Relaxed structures from a DFT study of H2O adsorbed on bare tetragonal SrTiO3(001), TiO2-ended

They can include metastable forms and reference structures, such as a clean host or a free molecule. Learned potentials proposed many of the starting structures, and made any amorphous part.

A slab (H2O65Sr16Ti24), relaxed in r2SCAN+rVV10 with the first 40 atoms held:
107
Lattice="11.0046 0 0 0 11.0046 0 0 0 25" pbc="T T F"
O 1.368 1.44 5.019
O 4.113 1.425 5.011
O 6.871 1.44 5.019
O 9.615 1.425 5.011
O 1.376 4.192 5.007
O 4.133 4.176 5
O 6.878 4.192 5.007
O 9.636 4.176 5
O 1.368 6.943 5.019
O 4.113 6.928 5.011
O 6.871 6.943 5.019
O 9.615 6.928 5.011
O 1.376 9.694 5.007
O 4.133 9.679 5
O 6.878 9.694 5.007
O 9.636 9.679 5
Ti 2.747 2.672 5.094
Ti 8.249 2.672 5.094
Ti 5.495 5.42 5.092
Ti 10.997 5.42 5.092
Ti 2.747 8.175 5.094
Ti 8.249 8.175 5.094
Ti 5.495 10.922 5.092
Ti 10.997 10.922 5.092
Sr -0.001 2.709 6.84
Sr 5.502 2.709 6.84
Sr 2.739 5.46 6.839
Sr 8.241 5.46 6.839
Sr -0.001 8.211 6.84
Sr 5.502 8.211 6.84
Sr 2.739 10.963 6.839
Sr 8.241 10.963 6.839
O 5.492 0.015 6.94
O 10.994 0.015 6.94
O 2.755 2.787 6.94
O 8.258 2.787 6.94
O 5.492 5.518 6.94
O 10.994 5.518 6.94
O 2.755 8.29 6.94
O 8.258 8.29 6.94
O 1.494 1.289 8.88
O 6.998 1.291 8.876
O 4.246 1.532 8.889
O 9.748 1.53 8.89
Ti 2.744 2.67 8.892
Ti 8.245 2.674 8.888
O 1.253 4.04 8.892
O 6.758 4.04 8.893
O 4.005 4.28 8.915
O 9.507 4.281 8.907
Ti 5.473 5.429 8.891
Ti 10.983 5.426 8.891
O 1.494 6.791 8.896
O 7.002 6.789 8.876
O 4.253 7.029 8.891
O 9.749 7.032 8.894
Ti 2.75 8.174 8.932
Ti 8.242 8.172 8.893
O 1.253 9.545 8.912
O 6.757 9.543 8.9
O 4.005 9.787 8.907
O 9.507 9.783 8.91
Ti 5.476 10.924 8.89
Ti 10.98 10.927 8.892
O 5.524 0.035 10.842
O 2.744 2.75 10.848
O 8.255 2.753 10.849
O 5.53 5.521 10.846
O 8.259 8.252 10.85
O 0.004 0.034 10.851
Sr 5.473 2.732 10.928
Sr 10.982 2.735 10.932
O 0.006 5.511 10.85
Sr 8.221 5.483 10.935
Sr 10.973 8.233 10.936
O 2.786 8.254 10.865
Sr 8.216 10.978 10.934
Sr 2.724 5.494 10.965
Sr 5.452 8.232 10.982
Sr 2.72 10.97 10.954
Ti 5.434 0.012 12.684
Ti 10.906 0.013 12.692
Ti 2.673 2.739 12.691
Ti 8.174 2.741 12.691
Ti 5.441 5.469 12.688
Ti 10.913 5.48 12.693
Ti 8.177 8.243 12.695
O 1.415 1.381 12.793
O 4.168 1.377 12.782
O 6.924 1.39 12.791
O 9.663 1.374 12.791
O 1.434 4.136 12.787
O 4.19 4.106 12.757
O 6.943 4.132 12.788
O 9.685 4.114 12.773
O 4.198 6.831 12.817
O 1.407 6.886 12.769
O 6.931 6.888 12.798
O 9.674 6.865 12.784
Ti 2.6 8.254 12.782
O 1.418 9.638 12.773
O 6.939 9.637 12.782
O 9.689 9.629 12.77
O 4.204 9.657 12.781
H 3.855 7.491 14.624
H 3.761 9.004 14.834
O 3.221 8.198 14.865

A slab (H2O65Sr16Ti24), relaxed in r2SCAN+rVV10 with the first 40 atoms held:
107
Lattice="11.0046 0 0 0 11.0046 0 0 0 25" pbc="T T F"
O 1.368 1.44 5.019
O 4.113 1.425 5.011
O 6.871 1.44 5.019
O 9.615 1.425 5.011
O 1.376 4.192 5.007
O 4.133 4.176 5
O 6.878 4.192 5.007
O 9.636 4.176 5
O 1.368 6.943 5.019
O 4.113 6.928 5.011
O 6.871 6.943 5.019
O 9.615 6.928 5.011
O 1.376 9.694 5.007
O 4.133 9.679 5
O 6.878 9.694 5.007
O 9.636 9.679 5
Ti 2.747 2.672 5.094
Ti 8.249 2.672 5.094
Ti 5.495 5.42 5.092
Ti 10.997 5.42 5.092
Ti 2.747 8.175 5.094
Ti 8.249 8.175 5.094
Ti 5.495 10.922 5.092
Ti 10.997 10.922 5.092
Sr -0.001 2.709 6.84
Sr 5.502 2.709 6.84
Sr 2.739 5.46 6.839
Sr 8.241 5.46 6.839
Sr -0.001 8.211 6.84
Sr 5.502 8.211 6.84
Sr 2.739 10.963 6.839
Sr 8.241 10.963 6.839
O 5.492 0.015 6.94
O 10.994 0.015 6.94
O 2.755 2.787 6.94
O 8.258 2.787 6.94
O 5.492 5.518 6.94
O 10.994 5.518 6.94
O 2.755 8.29 6.94
O 8.258 8.29 6.94
O 1.494 1.289 8.898
O 7.002 1.286 8.876
O 4.253 1.527 8.892
O 9.749 1.529 8.893
Ti 2.749 2.672 8.932
Ti 8.242 2.67 8.893
O 1.254 4.043 8.912
O 6.758 4.04 8.9
O 4.005 4.285 8.907
O 9.508 4.28 8.91
Ti 5.476 5.422 8.89
Ti 10.98 5.425 8.892
O 1.494 6.792 8.88
O 6.999 6.793 8.876
O 4.246 7.034 8.891
O 9.748 7.032 8.89
Ti 2.744 8.173 8.892
Ti 8.245 8.177 8.888
O 1.254 9.543 8.893
O 6.758 9.542 8.893
O 4.005 9.783 8.915
O 9.508 9.783 8.908
Ti 5.473 10.932 8.89
Ti 10.983 10.928 8.891
O 5.532 0.017 10.845
O 5.524 5.537 10.843
O 2.744 8.254 10.848
O 8.255 8.254 10.85
O 0.007 0.009 10.852
O 8.259 2.749 10.851
Sr 10.972 2.73 10.937
O 2.788 2.752 10.866
O 0.004 5.537 10.851
Sr 8.218 5.476 10.934
Sr 5.473 8.237 10.928
Sr 10.981 8.236 10.932
Sr 8.22 10.985 10.936
Sr 5.452 2.732 10.984
Sr 2.721 5.467 10.956
Sr 2.723 10.995 10.962
Ti 8.176 2.741 12.696
Ti 5.438 5.521 12.685
Ti 10.908 5.514 12.692
Ti 2.672 8.243 12.692
Ti 8.175 8.245 12.692
Ti 5.438 10.976 12.688
Ti 10.911 10.981 12.694
O 4.193 1.328 12.81
O 1.405 1.382 12.776
O 6.929 1.385 12.799
O 9.673 1.36 12.786
Ti 2.601 2.746 12.783
O 1.419 4.134 12.769
O 6.941 4.134 12.783
O 9.691 4.125 12.77
O 4.209 4.157 12.791
O 1.417 6.883 12.793
O 4.169 6.881 12.781
O 6.925 6.89 12.794
O 9.664 6.874 12.791
O 1.432 9.637 12.789
O 4.19 9.609 12.76
O 6.942 9.633 12.788
O 9.684 9.614 12.774
H 3.823 1.995 14.711
H 3.811 3.52 14.726
O 3.229 2.752 14.867

A slab (H2O65Sr16Ti24), relaxed in r2SCAN+rVV10 with the first 40 atoms held:
107
Lattice="11.0046 0 0 0 11.0046 0 0 0 25" pbc="T T F"
O 1.368 1.44 5.019
O 4.113 1.425 5.011
O 6.871 1.44 5.019
O 9.615 1.425 5.011
O 1.376 4.192 5.007
O 4.133 4.176 5
O 6.878 4.192 5.007
O 9.636 4.176 5
O 1.368 6.943 5.019
O 4.113 6.928 5.011
O 6.871 6.943 5.019
O 9.615 6.928 5.011
O 1.376 9.694 5.007
O 4.133 9.679 5
O 6.878 9.694 5.007
O 9.636 9.679 5
Ti 2.747 2.672 5.094
Ti 8.249 2.672 5.094
Ti 5.495 5.42 5.092
Ti 10.997 5.42 5.092
Ti 2.747 8.175 5.094
Ti 8.249 8.175 5.094
Ti 5.495 10.922 5.092
Ti 10.997 10.922 5.092
Sr -0.001 2.709 6.84
Sr 5.502 2.709 6.84
Sr 2.739 5.46 6.839
Sr 8.241 5.46 6.839
Sr -0.001 8.211 6.84
Sr 5.502 8.211 6.84
Sr 2.739 10.963 6.839
Sr 8.241 10.963 6.839
O 5.492 0.015 6.94
O 10.994 0.015 6.94
O 2.755 2.787 6.94
O 8.258 2.787 6.94
O 5.492 5.518 6.94
O 10.994 5.518 6.94
O 2.755 8.29 6.94
O 8.258 8.29 6.94
O 1.494 1.289 8.879
O 6.999 1.29 8.876
O 4.247 1.532 8.89
O 9.748 1.531 8.889
Ti 2.743 2.67 8.892
Ti 8.245 2.674 8.888
O 1.253 4.04 8.892
O 6.758 4.04 8.892
O 4.005 4.281 8.915
O 9.507 4.281 8.908
Ti 5.473 5.429 8.891
Ti 10.983 5.426 8.891
O 1.495 6.791 8.897
O 7.003 6.788 8.876
O 4.254 7.03 8.891
O 9.75 7.032 8.893
Ti 2.75 8.175 8.932
Ti 8.242 8.172 8.893
O 1.253 9.544 8.912
O 6.757 9.542 8.9
O 4.005 9.788 8.907
O 9.507 9.784 8.91
Ti 5.476 10.924 8.89
Ti 10.98 10.927 8.892
O 5.523 0.034 10.843
O 2.744 2.752 10.848
O 8.255 2.752 10.849
O 5.531 5.52 10.845
O 8.26 8.252 10.85
O 0.004 0.035 10.85
Sr 5.473 2.735 10.928
Sr 10.981 2.734 10.933
O 0.007 5.512 10.851
Sr 8.22 5.483 10.936
Sr 10.973 8.233 10.937
O 2.788 8.254 10.865
Sr 8.217 10.978 10.935
Sr 2.723 5.493 10.963
Sr 5.452 8.235 10.983
Sr 2.721 10.97 10.956
Ti 5.437 0.017 12.686
Ti 10.908 0.012 12.692
Ti 2.673 2.741 12.692
Ti 8.174 2.743 12.691
Ti 5.438 5.474 12.688
Ti 10.911 5.479 12.693
Ti 8.176 8.244 12.695
O 1.416 1.382 12.793
O 4.168 1.378 12.78
O 6.924 1.389 12.793
O 9.664 1.372 12.791
O 1.433 4.136 12.788
O 4.19 4.106 12.759
O 6.943 4.131 12.787
O 9.684 4.112 12.773
O 4.193 6.831 12.81
O 1.406 6.886 12.775
O 6.928 6.889 12.798
O 9.673 6.863 12.786
Ti 2.601 8.249 12.782
O 1.42 9.637 12.768
O 6.942 9.637 12.781
O 9.691 9.627 12.769
O 4.209 9.657 12.79
H 3.818 7.49 14.703
H 3.805 9.015 14.742
O 3.223 8.245 14.866

A slab (H2O65Sr16Ti24), relaxed in r2SCAN+rVV10 with the first 40 atoms held:
107
Lattice="11.0046 0 0 0 11.0046 0 0 0 25" pbc="T T F"
O 1.368 1.44 5.019
O 4.113 1.425 5.011
O 6.871 1.44 5.019
O 9.615 1.425 5.011
O 1.376 4.192 5.007
O 4.133 4.176 5
O 6.878 4.192 5.007
O 9.636 4.176 5
O 1.368 6.943 5.019
O 4.113 6.928 5.011
O 6.871 6.943 5.019
O 9.615 6.928 5.011
O 1.376 9.694 5.007
O 4.133 9.679 5
O 6.878 9.694 5.007
O 9.636 9.679 5
Ti 2.747 2.672 5.094
Ti 8.249 2.672 5.094
Ti 5.495 5.42 5.092
Ti 10.997 5.42 5.092
Ti 2.747 8.175 5.094
Ti 8.249 8.175 5.094
Ti 5.495 10.922 5.092
Ti 10.997 10.922 5.092
Sr -0.001 2.709 6.84
Sr 5.502 2.709 6.84
Sr 2.739 5.46 6.839
Sr 8.241 5.46 6.839
Sr -0.001 8.211 6.84
Sr 5.502 8.211 6.84
Sr 2.739 10.963 6.839
Sr 8.241 10.963 6.839
O 5.492 0.015 6.94
O 10.994 0.015 6.94
O 2.755 2.787 6.94
O 8.258 2.787 6.94
O 5.492 5.518 6.94
O 10.994 5.518 6.94
O 2.755 8.29 6.94
O 8.258 8.29 6.94
O 1.494 1.286 8.9
O 7.001 1.288 8.876
O 4.251 1.528 8.897
O 9.75 1.529 8.891
Ti 2.746 2.674 8.931
Ti 8.246 2.671 8.893
O 1.251 4.039 8.894
O 6.758 4.042 8.901
O 4.006 4.286 8.912
O 9.507 4.281 8.91
Ti 5.478 5.425 8.89
Ti 10.984 5.421 8.89
O 1.497 6.789 8.881
O 7.001 6.793 8.873
O 4.25 7.037 8.887
O 9.75 7.033 8.894
Ti 2.746 8.167 8.893
Ti 8.246 8.175 8.888
O 1.253 9.542 8.896
O 6.757 9.544 8.895
O 4.005 9.784 8.915
O 9.505 9.783 8.905
Ti 5.474 10.933 8.891
Ti 10.98 10.926 8.89
O 5.529 0.018 10.847
O 8.262 2.745 10.849
O 0.019 5.522 10.847
O 5.527 5.546 10.845
O 8.253 8.255 10.849
O 11.002 0.005 10.853
Sr 10.982 2.727 10.945
O 2.764 2.772 10.863
Sr 8.229 5.48 10.936
Sr 5.474 8.248 10.933
Sr 10.982 8.225 10.937
O 2.749 8.252 10.85
Sr 2.717 10.979 10.941
Sr 8.212 10.987 10.934
Sr 5.456 2.744 10.971
Sr 2.725 5.452 10.979
Ti 8.175 2.743 12.693
Ti 5.454 5.532 12.686
Ti 10.924 5.491 12.688
Ti 2.674 8.242 12.694
Ti 8.178 8.249 12.691
Ti 5.426 10.996 12.689
Ti 10.904 10.971 12.693
O 1.396 1.371 12.782
O 4.158 1.365 12.75
O 6.911 1.394 12.795
O 9.666 1.351 12.791
Ti 2.631 2.681 12.782
O 1.42 4.125 12.788
O 6.956 4.142 12.773
O 9.693 4.114 12.773
O 4.237 4.163 12.808
O 1.424 6.881 12.803
O 4.176 6.893 12.787
O 6.93 6.894 12.807
O 9.67 6.864 12.776
O 1.425 9.633 12.781
O 4.181 9.634 12.765
O 6.933 9.637 12.775
O 9.678 9.607 12.784
H 3.793 3.658 14.537
O 3.064 3.093 14.882
H 2.374 3.718 15.136
